Relaxed crystal structures

Cu3N (Pm-3m), relaxed in HSE06:
{"group": "Pm-3m", "cell": {"a": 3.819}, "sites": [["Cu", "3c", 0, 0.5, 0.5], ["N", "1b", 0.5, 0.5, 0.5]]}

Li3N (Pm-3m), relaxed in HSE06:
{"group": "Pm-3m", "cell": {"a": 3.845}, "sites": [["Li", "3c", 0, 0.5, 0.5], ["N", "1b", 0.5, 0.5, 0.5]]}

Cs3Bi (Pm-3m), relaxed in HSE06:
{"group": "Pm-3m", "cell": {"a": 7.711}, "sites": [["Cs", "3c", 0, 0.5, 0.5], ["Bi", "1b", 0.5, 0.5, 0.5]]}

Li3Bi (Pm-3m), relaxed in HSE06:
{"group": "Pm-3m", "cell": {"a": 5.388}, "sites": [["Li", "3c", 0, 0.5, 0.5], ["Bi", "1b", 0.5, 0.5, 0.5]]}

Cu3P (Pm-3m), relaxed in HSE06:
{"group": "Pm-3m", "cell": {"a": 4.405}, "sites": [["Cu", "3c", 0, 0.5, 0.5], ["P", "1b", 0.5, 0.5, 0.5]]}

IrF3 (Pm-3m), relaxed in HSE06:
{"group": "Pm-3m", "cell": {"a": 3.996}, "sites": [["F", "3c", 0, 0.5, 0.5], ["Ir", "1b", 0.5, 0.5, 0.5]]}

In3N (Pm-3m), relaxed in HSE06:
{"group": "Pm-3m", "cell": {"a": 4.733}, "sites": [["In", "3c", 0, 0.5, 0.5], ["N", "1b", 0.5, 0.5, 0.5]]}

ScF3 (Pm-3m), relaxed in HSE06:
{"group": "Pm-3m", "cell": {"a": 4.035}, "sites": [["F", "3c", 0, 0.5, 0.5], ["Sc", "1b", 0.5, 0.5, 0.5]]}
